Relaxed structures: I4/mcm Zr2Si(211) on R-3m PdCoO2(01-12)

2 cells of Zr2Si(211) on 5 of PdCoO2(01-12), with [01-1] along [4-3-11]; the film is strained by +1.3% and −4.8% in the plane and +1.4% along its normal. The learned potential PET-MAD placed the film on the substrate, for up to three pairs of terminations. DFT then relaxed up to 6 Å on each side of the interface, with the rest of the substrate held and the rest of the film rigid, and the same atoms of each slab alone.

The interface (25 Co, 50 O, 25 Pd, 20 Si and 40 Zr atoms), relaxed in r2SCAN+rVV10:
160
Lattice="-5.634 6.133 0 -8.4511 -6.133 0 0 0 38.4" pbc="T T F"
O -9.859 -3.765 7.554
O -7.042 -3.765 7.554
O -9.859 2.368 7.554
O -7.042 2.368 7.554
O -4.225 2.368 7.554
Co -11.267 -2.723 8.097
Co -8.45 -2.723 8.097
Co -5.633 -2.723 8.097
Pd -12.674 0.484 8.124
Pd -9.857 0.484 8.124
Pd -7.04 0.484 8.124
Pd -4.223 0.484 8.124
Pd -1.406 0.484 8.124
Co -8.45 3.41 8.097
Co -5.633 3.41 8.097
O -12.675 -1.498 8.54
O -9.858 -1.498 8.54
O -7.041 -1.498 8.54
O -4.224 -1.498 8.54
O -7.041 4.635 8.54
O -8.451 -3.088 9.899
O -5.633 -3.088 9.899
O -8.451 3.045 9.899
O -5.633 3.045 9.899
O -2.816 3.045 9.899
Pd -8.45 -5.018 10.431
Co -9.86 -1.947 10.403
Co -7.043 -1.947 10.403
Co -4.226 -1.948 10.403
Pd -11.267 1.116 10.431
Pd -8.45 1.116 10.431
Pd -5.633 1.116 10.431
Pd -2.816 1.116 10.431
Co -7.043 4.186 10.403
Co -4.226 4.185 10.403
O -11.267 -0.81 10.94
O -8.45 -0.81 10.94
O -5.633 -0.81 10.94
O -2.816 -0.81 10.94
O -5.633 5.323 10.94
O -9.858 -2.433 12.236
O -7.041 -2.433 12.236
O -4.224 -2.433 12.236
O -7.041 3.7 12.236
O -4.224 3.7 12.236
Pd -9.86 -4.36 12.764
Pd -7.043 -4.36 12.764
Co -11.268 -1.294 12.764
Co -8.451 -1.294 12.764
Co -5.634 -1.294 12.764
Co -2.817 -1.294 12.764
Pd -9.86 1.773 12.764
Pd -7.043 1.773 12.764
Pd -4.226 1.773 12.764
Co -5.634 4.839 12.764
O -12.675 -0.151 13.296
O -9.862 -0.152 13.299
O -4.223 -0.155 13.303
O -1.409 -0.153 13.305
O -7.043 -0.149 13.269
O -11.265 -1.781 14.593
O -8.456 -1.783 14.581
O -5.635 -1.786 14.584
O -2.817 -1.78 14.595
O -5.63 4.363 14.597
Pd -8.446 -3.72 15.079
Pd -5.622 -3.72 15.1
Co -12.662 -0.623 15.128
Co -9.859 -0.63 15.125
Co -7.05 -0.631 15.081
Co -4.23 -0.642 15.124
Co -1.411 -0.625 15.13
Pd -8.459 2.415 15.066
Pd -5.628 2.423 15.066
Pd -2.826 2.404 15.074
O -8.444 -5.631 15.63
O -8.458 0.513 15.617
O -5.637 0.505 15.592
O -2.83 0.497 15.645
O -11.251 0.511 15.651
O -7.058 -1.16 16.864
O -4.271 -1.171 17.047
O -12.633 -1.114 16.982
O -9.837 -1.136 17.007
O -7.056 4.994 17.034
Pd -9.841 -3.112 17.381
Pd -7.048 -3.1 17.433
Pd -7.051 2.992 17.386
Pd -4.254 3.064 17.398
Co -5.706 -0.044 17.479
Pd -9.809 2.954 17.489
Co -11.242 -0.067 17.627
Co -8.395 -0.076 17.55
Co -14.049 -0.036 17.552
Co -2.876 -0.001 17.559
O -4.338 1.125 17.954
O -1.381 1.089 17.962
O -7.077 -5.011 18.19
O -7.055 1.163 18.199
O -9.734 1.036 18.295
Si -6.986 -0.327 19.411
Si -2.814 3.028 19.358
Zr -7.04 4.714 19.357
Zr -4.562 -1.394 19.562
Zr -11.25 1.656 19.61
Zr -8.821 -4.423 19.689
Zr -9.486 -1.202 19.731
Zr -5.242 1.805 19.746
Zr -8.417 2.029 20.1
Zr -12.709 -1.015 20.189
Si -7.101 -2.411 20.544
Si -2.867 0.655 20.53
Si -2.857 -1.746 21.721
Si -7.089 -4.825 21.84
Zr -11.204 -3.111 22.021
Zr -6.981 -0.043 22.035
Zr -10.29 0.157 22.321
Zr -6.056 3.219 22.253
Zr -5.231 -2.85 22.486
Zr -1.021 0.204 22.467
Zr -4.316 0.419 22.847
Zr -8.555 -2.647 22.864
Si -12.693 -0.977 23.046
Si -8.457 2.097 23.015
Si -8.479 -0.249 24.358
Si -4.254 2.817 24.358
Zr -6.998 -4.742 24.585
Zr -2.773 -1.676 24.585
Zr -6.087 -1.476 24.928
Zr -1.862 1.59 24.928
Zr -10.87 -1.378 25.104
Zr -6.645 1.688 25.104
Zr -9.963 1.888 25.448
Zr -5.737 4.955 25.448
Si -8.478 -2.606 25.674
Si -4.252 0.461 25.674
Si -8.478 -4.923 26.963
Si -4.253 -1.857 26.963
Zr -8.415 -0.212 27.229
Zr -4.19 2.854 27.229
Zr -11.704 0.008 27.575
Zr -7.479 3.074 27.575
Zr -6.646 -2.988 27.722
Zr -2.421 0.079 27.722
Zr -9.97 -2.775 28.042
Zr -5.745 0.291 28.042
Si -9.87 1.952 28.266
Si -5.644 5.018 28.266
Si -9.881 -0.428 29.64
Si -5.656 2.638 29.64
Zr -8.44 -4.864 29.776
Zr -4.214 -1.798 29.776
Zr -7.503 -1.592 30.179
Zr -3.278 1.474 30.179
Zr -12.308 -1.478 30.303
Zr -8.082 1.588 30.303
Zr -11.35 1.746 30.53
Zr -7.125 4.812 30.53
Si -9.912 -2.75 30.846
Si -5.687 0.316 30.846

The strained slab of I4/mcm Zr2Si(211) alone (20 Si and 40 Zr atoms), relaxed in r2SCAN+rVV10:
60
Lattice="-5.634 6.133 0 -8.4511 -6.133 0 0 0 25.6" pbc="T T F"
Si -7.004 -0.047 6.949
Si -2.779 3.019 6.949
Zr -11.225 1.51 7.287
Zr -7 4.577 7.287
Zr -8.831 -4.42 7.498
Zr -4.605 -1.353 7.497
Zr -9.414 -1.216 7.602
Zr -5.189 1.85 7.602
Zr -12.727 -1.025 8.057
Zr -8.501 2.041 8.057
Si -7.053 -2.387 8.185
Si -2.828 0.68 8.185
Si -7.074 -4.776 9.562
Si -2.848 -1.71 9.562
Zr -11.196 -3.128 9.778
Zr -6.971 -0.061 9.778
Zr -10.293 0.158 10.09
Zr -6.068 3.225 10.09
Zr -5.233 -2.842 10.239
Zr -1.008 0.224 10.239
Zr -8.546 -2.629 10.593
Zr -4.32 0.437 10.593
Si -12.689 -0.978 10.857
Si -8.463 2.089 10.857
Si -8.469 -0.244 12.142
Si -4.243 2.823 12.142
Zr -6.988 -4.737 12.368
Zr -2.762 -1.67 12.368
Zr -6.077 -1.471 12.711
Zr -1.851 1.596 12.711
Zr -10.86 -1.373 12.888
Zr -6.634 1.694 12.888
Zr -9.952 1.894 13.232
Zr -5.726 4.96 13.232
Si -8.467 -2.6 13.457
Si -4.242 0.466 13.457
Si -8.468 -4.918 14.746
Si -4.242 -1.851 14.746
Zr -8.405 -0.207 15.012
Zr -4.179 2.86 15.012
Zr -11.693 0.013 15.359
Zr -7.468 3.08 15.359
Zr -6.635 -2.982 15.506
Zr -2.41 0.084 15.506
Zr -9.96 -2.77 15.825
Zr -5.734 0.297 15.825
Si -9.859 1.957 16.049
Si -5.634 5.024 16.049
Si -9.871 -0.423 17.424
Si -5.645 2.644 17.424
Zr -8.429 -4.859 17.559
Zr -4.204 -1.792 17.559
Zr -7.493 -1.587 17.963
Zr -3.267 1.48 17.963
Zr -12.298 -1.473 18.086
Zr -8.072 1.594 18.086
Zr -11.34 1.751 18.314
Zr -7.114 4.818 18.314
Si -9.902 -2.745 18.63
Si -5.676 0.322 18.63
